Relaxed structures from a DFT study of these cases:
- MoOCl4 adsorbed on a disordered RuO2 layer on Ru(0001), with 3.8 OH per nm² (a model of ruthenium's native oxide)
- the reaction O-H* + MoOCl4 → O-MoOCl3* + HCl on a disordered RuO2 layer on Ru(0001), with 3.8 OH per nm² (a model of ruthenium's native oxide)
- the reaction MoOCl4 → MoOCl3* + Cl* on a disordered RuO2 layer on Ru(0001), with 3.8 OH per nm² (a model of ruthenium's native oxide)
- the reaction MoOCl4 → MoCl4* + O* on a disordered RuO2 layer on Ru(0001), with 3.8 OH per nm² (a model of ruthenium's native oxide)

They can include metastable forms and reference structures, such as a clean host or a free molecule. Learned potentials proposed many of the starting structures, and made any amorphous part.

A slab (Cl4H6MoO36Ru91, net moment 5.8 μB), relaxed in r2SCAN+rVV10 with the first 25 atoms held:
138
Lattice="13.485 0 0 -6.7425 11.6784 0 0 0 27.5" pbc="T T F"
Ru 1.348 0.779 6
Ru 4.045 0.779 6
Ru 6.742 0.779 6
Ru 9.44 0.779 6
Ru 12.136 0.779 6
Ru 0 3.114 6
Ru 2.697 3.114 6
Ru 5.394 3.114 6
Ru 8.091 3.114 6
Ru 10.788 3.114 6
Ru -1.348 5.45 6
Ru 1.348 5.45 6
Ru 4.045 5.45 6
Ru 6.742 5.45 6
Ru 9.44 5.45 6
Ru -2.697 7.786 6
Ru 0 7.786 6
Ru 2.697 7.786 6
Ru 5.394 7.786 6
Ru 8.091 7.786 6
Ru -4.045 10.121 6
Ru -1.348 10.121 6
Ru 1.348 10.121 6
Ru 4.045 10.121 6
Ru 6.742 10.121 6
Ru 5.387 1.561 8.025
Ru 1.339 3.897 8.026
Ru 9.425 3.875 8.029
Ru -2.675 6.221 8.025
Ru -0.027 6.24 8.04
Ru 2.725 6.238 8.047
Ru 8.086 6.243 8.033
Ru -4.043 8.546 8.04
Ru -1.351 8.565 8.044
Ru 1.349 8.567 8.033
Ru 6.744 8.559 8.019
Ru -5.372 10.917 8.031
Ru -2.706 10.893 8.037
Ru 0.004 1.536 8.077
Ru 8.103 1.549 8.079
Ru 10.784 1.531 8.088
Ru 2.673 1.565 8.069
Ru -1.357 3.899 8.063
Ru 4.046 3.901 8.052
Ru 6.751 3.871 8.054
Ru 5.398 6.221 8.053
Ru 4.069 8.596 8.067
Ru -0.005 10.895 8.06
Ru 2.715 10.888 8.098
Ru 5.392 10.92 8.066
Ru 9.436 5.414 10.028
Ru 1.342 5.521 10.023
Ru 6.671 0.748 10.104
Ru 4.04 0.872 10.112
Ru 5.385 3.085 10.111
Ru 10.738 3.089 10.07
Ru -0.022 3.178 10.077
Ru 2.627 3.176 10.124
Ru 6.763 5.409 10.077
Ru 4.087 5.466 10.142
Ru -2.698 7.72 10.086
Ru 5.418 7.711 10.138
Ru -0.023 7.801 10.108
Ru 2.768 7.798 10.095
Ru 8.161 7.78 10.126
Ru 1.246 10.025 10.139
Ru -3.983 10.054 10.106
Ru -1.309 10.12 10.139
Ru 6.828 10.255 10.052
Ru 1.326 0.829 10.2
Ru 12.181 0.838 10.236
Ru 9.427 0.855 10.24
Ru 8.11 3.032 10.166
Ru -1.306 5.447 10.243
Ru 4.249 10.066 10.288
O 2.587 10.743 11.395
O -0.645 4.202 11.775
O -2.798 9.777 11.842
O 8.946 2.106 11.949
O 9.487 4.999 11.931
O 6.498 0.525 12.008
O 4.016 1.311 11.994
O 6.707 5.099 12.037
O 1.171 6.045 11.983
O 2.307 3.448 12.086
O 5.606 7.487 12.061
O 8.446 7.63 12.138
O 2.957 7.943 12.071
O 1.352 1.02 12.219
O 11.992 1.176 12.226
Ru 6.818 8.955 12.236
O 5.095 10.011 12.229
Ru -3.887 11.498 12.346
Ru 4.187 3.247 12.389
O 4.112 5.293 12.351
Ru 6.54 11.401 12.35
Ru 6.981 2.323 12.647
Ru -3.017 7.905 12.645
Ru 1.636 9.322 12.643
Ru -0.322 7.396 12.654
Ru -0.875 10.356 12.745
Ru -2.193 5.329 12.78
O -5.389 10.269 12.873
Ru 0.891 4.482 13.117
Ru 8.149 5.799 13.124
Ru 2.638 6.425 13.244
Ru 5.702 6.062 13.436
O 5.407 2.692 13.614
O -1.461 8.613 13.581
O 10.975 3.569 13.69
O 7.957 3.92 13.715
O -0.541 5.74 13.779
O -3.461 6.389 13.812
O 1.24 7.791 13.798
O 0.699 10.511 13.754
O 0.225 2.972 13.879
O -2.471 11.191 13.86
Ru 9.319 2.583 13.993
H 7.783 0.443 14.126
Ru 12.176 2 14.112
H 4.545 0.386 14.182
O 7.693 1.421 14.278
O 7.163 6.954 14.303
O 13.203 0.285 14.35
O 4.203 7.002 14.443
O 10.513 1.03 14.647
O 2.294 4.845 14.552
H 6.254 4.206 14.94
O 5.554 4.876 14.923
H 5.997 11.365 14.97
H 4.158 6.577 15.314
H 1.855 5.104 15.374
Cl 9.239 2.998 16.31
Cl -1.093 2.345 16.402
Mo 10.131 0.653 16.546
Cl 4.789 10.482 16.515
O 1.904 11.604 16.456
Cl 10.407 1.054 18.775

A slab (Cl4H6MoO36Ru91, net moment 4.3 μB), relaxed in r2SCAN+rVV10 with the first 25 atoms held:
138
Lattice="13.485 0 0 -6.7425 11.6784 0 0 0 27.5" pbc="T T F"
Ru 1.348 0.779 6
Ru 4.045 0.779 6
Ru 6.742 0.779 6
Ru 9.44 0.779 6
Ru 12.136 0.779 6
Ru 0 3.114 6
Ru 2.697 3.114 6
Ru 5.394 3.114 6
Ru 8.091 3.114 6
Ru 10.788 3.114 6
Ru -1.348 5.45 6
Ru 1.348 5.45 6
Ru 4.045 5.45 6
Ru 6.742 5.45 6
Ru 9.44 5.45 6
Ru -2.697 7.786 6
Ru 0 7.786 6
Ru 2.697 7.786 6
Ru 5.394 7.786 6
Ru 8.091 7.786 6
Ru -4.045 10.121 6
Ru -1.348 10.121 6
Ru 1.348 10.121 6
Ru 4.045 10.121 6
Ru 6.742 10.121 6
Ru 5.385 1.561 8.025
Ru 1.349 3.895 8.022
Ru 9.422 3.881 8.024
Ru -2.677 6.234 8.025
Ru -0.018 6.244 8.025
Ru 2.728 6.239 8.044
Ru 8.079 6.252 8.045
Ru 1.351 8.567 8.028
Ru 6.746 8.557 8.029
Ru -5.371 10.911 8.034
Ru -2.71 10.893 8.038
Ru 0.008 1.536 8.062
Ru 8.097 1.547 8.072
Ru 10.779 1.541 8.066
Ru 2.674 1.57 8.078
Ru -1.358 3.892 8.05
Ru 4.042 3.897 8.058
Ru 6.749 3.876 8.06
Ru 5.398 6.223 8.064
Ru -4.046 8.543 8.059
Ru -1.363 8.562 8.053
Ru 4.075 8.592 8.07
Ru -0.006 10.898 8.055
Ru 2.712 10.888 8.096
Ru 5.391 10.914 8.067
Ru 9.427 5.426 10.019
Ru 1.338 5.528 10.01
Ru 6.674 0.752 10.102
Ru 4.041 0.866 10.116
Ru 8.098 3.043 10.142
Ru 5.392 3.083 10.112
Ru 10.739 3.092 10.051
Ru -0.02 3.183 10.058
Ru 6.756 5.405 10.093
Ru 4.084 5.466 10.149
Ru -2.699 7.704 10.135
Ru -0.021 7.803 10.098
Ru 2.772 7.797 10.096
Ru -3.962 10.041 10.126
Ru 1.245 10.031 10.128
Ru -1.304 10.133 10.128
Ru 6.823 10.249 10.055
Ru 1.315 0.828 10.199
Ru 9.44 0.845 10.21
Ru 12.175 0.82 10.174
Ru 2.621 3.172 10.166
Ru -1.304 5.432 10.157
Ru 5.414 7.703 10.169
Ru 8.15 7.779 10.181
Ru 4.245 10.07 10.275
O 2.583 10.743 11.388
O -0.612 4.207 11.749
O 9.407 4.953 11.892
O -2.894 9.789 11.896
O 6.515 0.521 12.012
O 4.018 1.304 11.998
O 8.996 2.036 11.959
O 1.131 6.082 11.952
O 2.239 3.458 12.106
O 6.723 5.114 12.08
O 5.574 7.475 12.131
O 2.948 7.933 12.076
O 1.327 1.046 12.209
O 11.935 1.191 12.2
O 8.333 7.603 12.223
O 5.04 10.061 12.189
Ru 6.748 8.959 12.308
Ru 6.529 11.418 12.326
Ru 4.126 3.231 12.371
O 4.095 5.284 12.358
Ru -3.895 11.51 12.351
Ru -2.217 5.388 12.646
Ru -0.363 7.478 12.622
Ru 1.634 9.327 12.622
Ru 7.037 2.252 12.741
Ru -0.902 10.356 12.745
Ru -3.128 7.961 12.818
O -5.418 10.343 12.816
Ru 0.825 4.545 13.121
Ru 8.196 5.747 13.173
Ru 2.579 6.425 13.238
O 10.965 3.652 13.414
Ru 5.636 5.974 13.447
O 5.453 2.742 13.509
O -1.46 8.636 13.631
O -0.62 5.806 13.711
O 0.682 10.499 13.742
Ru 9.393 2.54 13.826
O -3.461 6.276 13.813
O 1.215 7.798 13.786
O -2.433 11.286 13.846
Ru 12.091 2.102 13.876
O 8.047 3.882 13.874
O 0.132 3.037 14.041
H 7.836 0.372 14.178
O 13.052 0.395 14.341
O 7.817 1.351 14.339
O 4.144 6.933 14.44
H -2.764 10.621 14.483
O 2.197 4.911 14.592
O 7.195 6.608 14.637
Cl 6.09 9.218 14.813
O 5.4 4.732 14.889
Cl -4.064 8.859 14.904
H 5.832 11.466 14.924
O 10.632 1.825 15.015
H 6.251 4.467 15.269
H 4.086 6.513 15.314
H 1.749 5.228 15.388
Mo 7.239 7.611 16.241
O 5.823 7.064 16.921
Cl 8.834 6.232 17.11
Cl 7.748 9.336 17.67

A slab (Cl4H6MoO36Ru91, net moment 1.4 μB), relaxed in r2SCAN+rVV10 with the first 25 atoms held:
138
Lattice="13.485 0 0 -6.7425 11.6784 0 0 0 27.5" pbc="T T F"
Ru 1.348 0.779 6
Ru 4.045 0.779 6
Ru 6.742 0.779 6
Ru 9.44 0.779 6
Ru 12.136 0.779 6
Ru 0 3.114 6
Ru 2.697 3.114 6
Ru 5.394 3.114 6
Ru 8.091 3.114 6
Ru 10.788 3.114 6
Ru -1.348 5.45 6
Ru 1.348 5.45 6
Ru 4.045 5.45 6
Ru 6.742 5.45 6
Ru 9.44 5.45 6
Ru -2.697 7.786 6
Ru 0 7.786 6
Ru 2.697 7.786 6
Ru 5.394 7.786 6
Ru 8.091 7.786 6
Ru -4.045 10.121 6
Ru -1.348 10.121 6
Ru 1.348 10.121 6
Ru 4.045 10.121 6
Ru 6.742 10.121 6
Ru -1.348 3.898 8.035
Ru 1.341 3.891 8.032
Ru 6.737 3.877 8.047
Ru 9.428 3.888 8.01
Ru -2.68 6.231 8.021
Ru -0.026 6.239 8.032
Ru 2.723 6.232 8.044
Ru 8.085 6.249 8.031
Ru -4.045 8.552 8.047
Ru -1.354 8.572 8.046
Ru 1.351 8.562 8.035
Ru 6.74 8.558 8.025
Ru -5.379 10.914 8.039
Ru -2.705 10.905 8.046
Ru 0.003 1.544 8.074
Ru 8.088 1.534 8.058
Ru 10.798 1.535 8.052
Ru 2.684 1.576 8.082
Ru 5.392 1.561 8.054
Ru 4.041 3.885 8.077
Ru 5.396 6.226 8.056
Ru 4.077 8.587 8.074
Ru -0.004 10.894 8.065
Ru 2.708 10.873 8.084
Ru 5.394 10.923 8.081
Ru 10.712 3.061 10.044
Ru 9.445 5.439 10.016
Ru 1.329 5.526 10.021
Ru 6.705 0.727 10.141
Ru 8.145 3.052 10.087
Ru -0.057 3.193 10.075
Ru 6.77 5.427 10.067
Ru -2.706 7.736 10.095
Ru -0.033 7.794 10.097
Ru 2.765 7.785 10.095
Ru 8.146 7.778 10.139
Ru 1.246 10.016 10.13
Ru -4 10.079 10.103
Ru 6.818 10.249 10.068
Ru 1.342 0.819 10.182
Ru 9.461 0.848 10.174
Ru 12.194 0.822 10.217
Ru 4.04 0.894 10.155
Ru 5.521 3.057 10.166
Ru 2.534 3.163 10.188
Ru -1.323 5.441 10.177
Ru 4.085 5.456 10.155
Ru 5.399 7.696 10.172
Ru -1.304 10.122 10.151
Ru 4.239 10.063 10.279
O 2.586 10.742 11.364
O 9.473 2.427 11.617
O -0.706 4.264 11.793
O -2.805 9.832 11.828
O 9.518 5.091 11.915
O 6.796 5.208 12.014
O 1.103 6.127 11.955
O 6.523 0.468 12.072
O 3.976 1.335 12.057
O 5.879 3.019 12.132
O 2.094 3.468 12.138
O 5.543 7.485 12.137
O 2.937 7.972 12.076
O 1.308 0.983 12.227
O 8.369 7.62 12.192
Ru 6.769 8.952 12.246
O 5.043 10.005 12.226
O 11.971 1.18 12.254
Ru 3.991 3.306 12.32
O 4.062 5.32 12.318
Ru 6.502 11.383 12.386
Ru -3.913 11.503 12.386
Ru 1.627 9.362 12.646
Ru -2.187 5.505 12.733
Ru -0.362 7.521 12.678
Ru -3.092 7.992 12.653
Ru -0.891 10.342 12.787
Ru 7.343 2.042 12.909
O -5.427 10.261 12.895
Ru 0.771 4.603 13.144
Ru 8.188 5.803 13.18
Ru 2.568 6.45 13.231
Ru 5.705 6.02 13.396
O 8.826 0.784 13.483
O -1.548 8.639 13.641
Ru 9.623 2.591 13.727
O 8.177 3.838 13.767
O 11.088 3.901 13.818
O -0.593 5.902 13.8
O -3.479 6.469 13.832
O 1.237 7.828 13.804
O 0.629 10.395 13.844
O -2.569 11.105 13.882
Ru 12.115 2.132 13.955
O 0.172 3.046 14.046
H 4.433 0.244 14.341
H 8.603 0.321 14.308
O 12.993 0.332 14.397
O 3.944 3.129 14.359
O 4.178 6.903 14.431
O 7.187 6.759 14.467
O 2.001 5.094 14.647
H 2.651 4.386 14.792
Cl 6.326 1.451 14.895
O 5.819 4.664 14.899
H 5.662 11.481 14.95
O 10.684 1.823 15.09
H 4.058 6.543 15.325
H 6.587 4.943 15.424
Mo 4.804 3.17 15.911
Cl 3.829 1.379 16.963
Cl 3.583 4.694 17.121
Cl 6.633 3.416 17.347

A slab (Cl4H6MoO36Ru91, net moment 7.4 μB), relaxed in r2SCAN+rVV10 with the first 25 atoms held:
138
Lattice="13.485 0 0 -6.7425 11.6784 0 0 0 27.5" pbc="T T F"
Ru 1.348 0.779 6
Ru 4.045 0.779 6
Ru 6.742 0.779 6
Ru 9.44 0.779 6
Ru 12.136 0.779 6
Ru 0 3.114 6
Ru 2.697 3.114 6
Ru 5.394 3.114 6
Ru 8.091 3.114 6
Ru 10.788 3.114 6
Ru -1.348 5.45 6
Ru 1.348 5.45 6
Ru 4.045 5.45 6
Ru 6.742 5.45 6
Ru 9.44 5.45 6
Ru -2.697 7.786 6
Ru 0 7.786 6
Ru 2.697 7.786 6
Ru 5.394 7.786 6
Ru 8.091 7.786 6
Ru -4.045 10.121 6
Ru -1.348 10.121 6
Ru 1.348 10.121 6
Ru 4.045 10.121 6
Ru 6.742 10.121 6
Ru 5.387 1.561 8.025
Ru 1.339 3.896 8.026
Ru 9.425 3.875 8.029
Ru -2.674 6.221 8.025
Ru -0.027 6.24 8.039
Ru 2.724 6.238 8.046
Ru 8.086 6.243 8.033
Ru -4.043 8.546 8.04
Ru -1.352 8.565 8.043
Ru 1.349 8.567 8.032
Ru 6.744 8.559 8.018
Ru -5.372 10.917 8.031
Ru -2.707 10.894 8.037
Ru 0.004 1.537 8.077
Ru 8.103 1.55 8.081
Ru 10.783 1.531 8.088
Ru 2.672 1.565 8.07
Ru -1.357 3.9 8.064
Ru 4.046 3.901 8.052
Ru 6.752 3.87 8.055
Ru 5.398 6.221 8.053
Ru 4.069 8.596 8.066
Ru -0.004 10.896 8.059
Ru 2.715 10.888 8.098
Ru 5.392 10.919 8.067
Ru 9.435 5.413 10.028
Ru 1.342 5.521 10.022
Ru 6.671 0.748 10.105
Ru 4.039 0.871 10.111
Ru 5.383 3.086 10.111
Ru 10.738 3.088 10.071
Ru -0.023 3.179 10.079
Ru 2.627 3.176 10.124
Ru 6.763 5.409 10.076
Ru 4.086 5.466 10.142
Ru -2.698 7.719 10.086
Ru 5.417 7.71 10.136
Ru -0.024 7.801 10.107
Ru 2.768 7.798 10.094
Ru 8.16 7.781 10.125
Ru 1.246 10.025 10.138
Ru -3.981 10.053 10.107
Ru -1.309 10.122 10.136
Ru 6.829 10.253 10.052
Ru 1.324 0.828 10.2
Ru 12.18 0.838 10.232
Ru 9.426 0.856 10.242
Ru 8.11 3.033 10.169
Ru -1.305 5.449 10.245
Ru 4.249 10.065 10.286
O 2.587 10.743 11.394
O -0.647 4.204 11.776
O -2.81 9.774 11.844
O 9.484 5 11.932
O 6.495 0.525 12.008
O 4.014 1.309 11.994
O 8.948 2.104 11.961
O 6.703 5.099 12.035
O 1.171 6.046 11.98
O 2.31 3.446 12.086
O 5.603 7.484 12.059
O 8.444 7.629 12.137
O 2.956 7.943 12.069
O 1.348 1.016 12.221
O 11.989 1.172 12.222
Ru 6.816 8.951 12.236
O 5.092 10.006 12.225
Ru 6.537 11.393 12.349
Ru -3.89 11.497 12.349
Ru 4.19 3.245 12.39
O 4.11 5.291 12.351
Ru 6.983 2.319 12.648
Ru -3.021 7.903 12.647
Ru 1.634 9.323 12.641
Ru -0.324 7.397 12.651
Ru -0.88 10.357 12.742
Ru -2.197 5.329 12.781
O -5.393 10.266 12.876
Ru 0.891 4.488 13.12
Ru 8.143 5.799 13.122
Ru 2.636 6.427 13.243
Ru 5.698 6.061 13.435
O 5.405 2.684 13.616
O -1.463 8.612 13.578
O 10.971 3.576 13.698
O 7.946 3.923 13.715
O 0.691 10.51 13.745
O -0.544 5.743 13.779
O -3.467 6.387 13.813
O 1.238 7.792 13.794
O 0.229 2.973 13.87
O -2.473 11.19 13.861
Ru 9.321 2.597 14.023
Ru 12.185 1.99 14.088
H 4.545 0.385 14.183
H 7.808 0.454 14.156
O 7.702 1.431 14.284
O 7.158 6.956 14.3
O 13.177 0.272 14.35
O 4.202 7.008 14.438
O 2.291 4.852 14.555
O 10.529 1.132 14.675
H 6.243 4.203 14.938
O 5.545 4.876 14.921
H 5.979 11.37 14.997
H 4.157 6.597 15.315
H 1.855 5.121 15.376
Cl 9.177 3.07 16.315
Cl -1.073 2.385 16.403
Cl 4.884 10.615 16.646
Cl 1.664 11.395 16.74
Mo 10.365 0.89 16.813
O 10.53 1.321 18.406

A slab (Cl4H6MoO36Ru91, net moment 1.5 μB), relaxed in r2SCAN+rVV10 with the first 25 atoms held:
138
Lattice="13.485 0 0 -6.7425 11.6784 0 0 0 27.5" pbc="T T F"
Ru 1.348 0.779 6
Ru 4.045 0.779 6
Ru 6.742 0.779 6
Ru 9.44 0.779 6
Ru 12.136 0.779 6
Ru 0 3.114 6
Ru 2.697 3.114 6
Ru 5.394 3.114 6
Ru 8.091 3.114 6
Ru 10.788 3.114 6
Ru -1.348 5.45 6
Ru 1.348 5.45 6
Ru 4.045 5.45 6
Ru 6.742 5.45 6
Ru 9.44 5.45 6
Ru -2.697 7.786 6
Ru 0 7.786 6
Ru 2.697 7.786 6
Ru 5.394 7.786 6
Ru 8.091 7.786 6
Ru -4.045 10.121 6
Ru -1.348 10.121 6
Ru 1.348 10.121 6
Ru 4.045 10.121 6
Ru 6.742 10.121 6
Ru 0.002 1.541 8.048
Ru 5.389 1.561 8.026
Ru 1.346 3.894 8.021
Ru 4.043 3.902 8.048
Ru 9.431 3.885 8.014
Ru -2.678 6.234 8.033
Ru -0.018 6.247 8.027
Ru 2.736 6.238 8.048
Ru -4.037 8.541 8.029
Ru 1.356 8.575 8.032
Ru 6.744 8.558 8.014
Ru -5.367 10.909 8.031
Ru 8.099 1.549 8.068
Ru 2.681 1.563 8.066
Ru 10.782 1.551 8.066
Ru -1.357 3.898 8.054
Ru 6.748 3.881 8.063
Ru 5.412 6.205 8.072
Ru 8.076 6.242 8.058
Ru -1.348 8.579 8.081
Ru 4.073 8.587 8.063
Ru -2.699 10.888 8.052
Ru -0.021 10.885 8.072
Ru 2.704 10.892 8.098
Ru 5.384 10.92 8.057
Ru 9.444 5.434 10.037
Ru 1.352 5.517 10.011
Ru 6.8 10.25 10.049
Ru 6.695 0.752 10.117
Ru 4.054 0.859 10.109
Ru 5.389 3.08 10.116
Ru 8.101 3.06 10.114
Ru 10.745 3.104 10.055
Ru -0.02 3.192 10.06
Ru 2.624 3.159 10.137
Ru 6.783 5.364 10.149
Ru 5.43 7.685 10.138
Ru -2.672 7.769 10.144
Ru 0.012 7.799 10.113
Ru 2.79 7.783 10.106
Ru 8.185 7.796 10.14
Ru -4.053 10.097 10.093
Ru 1.306 0.818 10.153
Ru 12.166 0.822 10.183
Ru 9.436 0.859 10.19
Ru -1.29 5.43 10.164
Ru 4.11 5.442 10.156
Ru 1.239 10.031 10.163
Ru -1.36 10.105 10.24
Ru 4.236 10.038 10.254
O 2.64 10.784 11.337
O -0.541 4.215 11.755
O 4.013 1.221 12.024
O 8.924 2.264 11.96
O 9.535 5.199 11.955
O 1.285 5.995 11.98
O 5.7 7.335 12.03
O 6.679 0.601 12.061
O 1.11 1.023 12.123
O 2.282 3.39 12.115
O 8.46 7.756 12.13
O 3.073 7.859 12.075
O -2.392 10.24 12.062
O 11.788 1.123 12.198
Ru 6.759 8.916 12.221
O 4.974 9.896 12.21
O 6.952 4.81 12.303
Ru 6.363 11.333 12.348
Ru -4.042 11.552 12.263
Ru 4.157 3.183 12.376
O 4.222 5.202 12.415
Ru 6.907 2.505 12.482
Ru -0.134 7.436 12.601
Ru 1.844 9.297 12.628
Ru -2.125 5.581 12.678
Ru -2.914 8.292 12.739
O -5.536 10.297 12.83
Ru -0.507 10.486 12.839
Ru 0.9 4.487 13.146
O 11.038 3.788 13.344
Ru 8.292 5.957 13.251
Ru 2.738 6.359 13.26
Ru 5.835 5.97 13.493
O -1.179 8.688 13.536
O 5.391 2.731 13.591
O -0.479 5.824 13.732
Ru 12.051 2.133 13.808
Ru 9.363 2.884 13.788
O -3.309 6.676 13.766
O 1.396 7.757 13.788
O 1.114 10.545 13.807
H 7.907 0.83 14.129
O 0.132 2.996 14.054
O 7.722 1.785 14.245
O 12.823 0.308 14.335
O 8.506 4.396 14.35
O 7.14 7.109 14.302
O 4.316 6.943 14.43
O -3.473 9.436 14.394
O -1.476 11.194 14.473
Cl 2.531 0.603 14.645
O 2.323 4.825 14.591
H 5.621 0.347 14.825
H 0.209 0.403 14.761
O 10.567 2.006 14.907
O 5.745 4.82 15
H 6.481 4.189 15.053
H 4.275 6.591 15.332
H 1.919 5.126 15.415
Mo -2.936 10.384 15.752
Cl -1.571 8.855 16.698
Cl 4.656 0.491 17.054
Cl -4.7 10.069 17.141

A slab (Cl4H6MoO36Ru91, net moment 6.2 μB), relaxed in r2SCAN+rVV10 with the first 25 atoms held:
138
Lattice="13.485 0 0 -6.7425 11.6784 0 0 0 27.5" pbc="T T F"
Ru 1.348 0.779 6
Ru 4.045 0.779 6
Ru 6.742 0.779 6
Ru 9.44 0.779 6
Ru 12.136 0.779 6
Ru 0 3.114 6
Ru 2.697 3.114 6
Ru 5.394 3.114 6
Ru 8.091 3.114 6
Ru 10.788 3.114 6
Ru -1.348 5.45 6
Ru 1.348 5.45 6
Ru 4.045 5.45 6
Ru 6.742 5.45 6
Ru 9.44 5.45 6
Ru -2.697 7.786 6
Ru 0 7.786 6
Ru 2.697 7.786 6
Ru 5.394 7.786 6
Ru 8.091 7.786 6
Ru -4.045 10.121 6
Ru -1.348 10.121 6
Ru 1.348 10.121 6
Ru 4.045 10.121 6
Ru 6.742 10.121 6
Ru 5.387 1.56 8.027
Ru 1.342 3.896 8.029
Ru 9.426 3.874 8.02
Ru -2.676 6.225 8.02
Ru -0.023 6.242 8.038
Ru 2.725 6.238 8.049
Ru 8.082 6.246 8.032
Ru -4.045 8.547 8.045
Ru -1.353 8.566 8.045
Ru 1.349 8.566 8.034
Ru 6.742 8.561 8.02
Ru -5.374 10.916 8.034
Ru -2.707 10.895 8.037
Ru 0.005 1.539 8.072
Ru 8.104 1.549 8.077
Ru 10.783 1.532 8.08
Ru 2.672 1.568 8.073
Ru -1.358 3.897 8.061
Ru 4.045 3.899 8.056
Ru 6.752 3.87 8.06
Ru 5.398 6.221 8.055
Ru 4.069 8.593 8.07
Ru -0.004 10.896 8.058
Ru 2.713 10.884 8.096
Ru 5.393 10.917 8.068
Ru 9.436 5.417 10.014
Ru 1.339 5.523 10.027
Ru 6.678 0.746 10.107
Ru 4.039 0.865 10.109
Ru 5.393 3.084 10.113
Ru 10.73 3.083 10.064
Ru -0.025 3.178 10.076
Ru 2.622 3.169 10.149
Ru 6.761 5.404 10.081
Ru 4.087 5.463 10.145
Ru -2.702 7.721 10.09
Ru 5.416 7.706 10.148
Ru -0.024 7.799 10.11
Ru 2.767 7.793 10.104
Ru 8.152 7.785 10.132
Ru 1.245 10.026 10.136
Ru -3.975 10.057 10.112
Ru -1.307 10.129 10.133
Ru 6.827 10.25 10.059
Ru 1.319 0.829 10.199
Ru 12.176 0.841 10.214
Ru 9.437 0.855 10.231
Ru 8.098 3.037 10.161
Ru -1.305 5.455 10.209
Ru 4.243 10.062 10.283
O 2.587 10.736 11.391
O -0.684 4.225 11.761
O 9.056 2.089 11.945
O 9.499 5.033 11.912
O -2.823 9.806 11.854
O 6.52 0.518 12.009
O 4.009 1.296 11.991
O 6.71 5.057 12.049
O 1.146 6.026 11.989
O 2.27 3.428 12.096
O 5.607 7.467 12.073
O 2.958 7.907 12.085
O 1.32 1.015 12.225
O 11.96 1.19 12.182
O 8.416 7.624 12.151
Ru 6.797 8.957 12.241
O 5.069 10.005 12.227
Ru 4.158 3.243 12.377
O 4.1 5.278 12.355
Ru 6.503 11.413 12.357
Ru -3.913 11.504 12.368
Ru 7.051 2.316 12.623
Ru -3.047 7.944 12.646
Ru 1.648 9.304 12.637
Ru -2.194 5.412 12.742
Ru -0.33 7.416 12.663
Ru -0.87 10.355 12.744
O -5.432 10.283 12.899
Ru 0.837 4.457 13.131
Ru 8.155 5.771 13.128
Ru 2.613 6.388 13.249
Ru 5.706 6.028 13.443
O 5.458 2.69 13.532
O -1.476 8.627 13.586
O 10.989 3.747 13.682
O 8.031 3.841 13.68
O 0.713 10.495 13.742
O -0.549 5.76 13.783
O -3.475 6.425 13.807
O 1.235 7.778 13.8
O 0.157 2.91 13.857
O -2.463 11.206 13.86
Ru 11.963 2.041 14.04
Ru 9.499 2.517 13.98
H 7.897 0.44 14.092
H 4.559 0.406 14.162
O 7.81 1.415 14.245
O 7.168 6.898 14.327
O 13.024 0.312 14.37
O 10.451 0.96 14.475
O 4.192 6.948 14.451
O 2.247 4.809 14.562
H 6.226 4.133 14.916
O 5.55 4.828 14.919
H 5.707 11.394 14.87
H 4.147 6.496 15.308
H 1.815 5.082 15.384
Cl 9.204 3.216 16.245
Cl -1.155 2.607 16.35
O 10.255 0.395 17.645
Mo 10.537 2.005 17.865
Cl 8.966 2.775 19.339
Cl 12.172 2.199 19.455
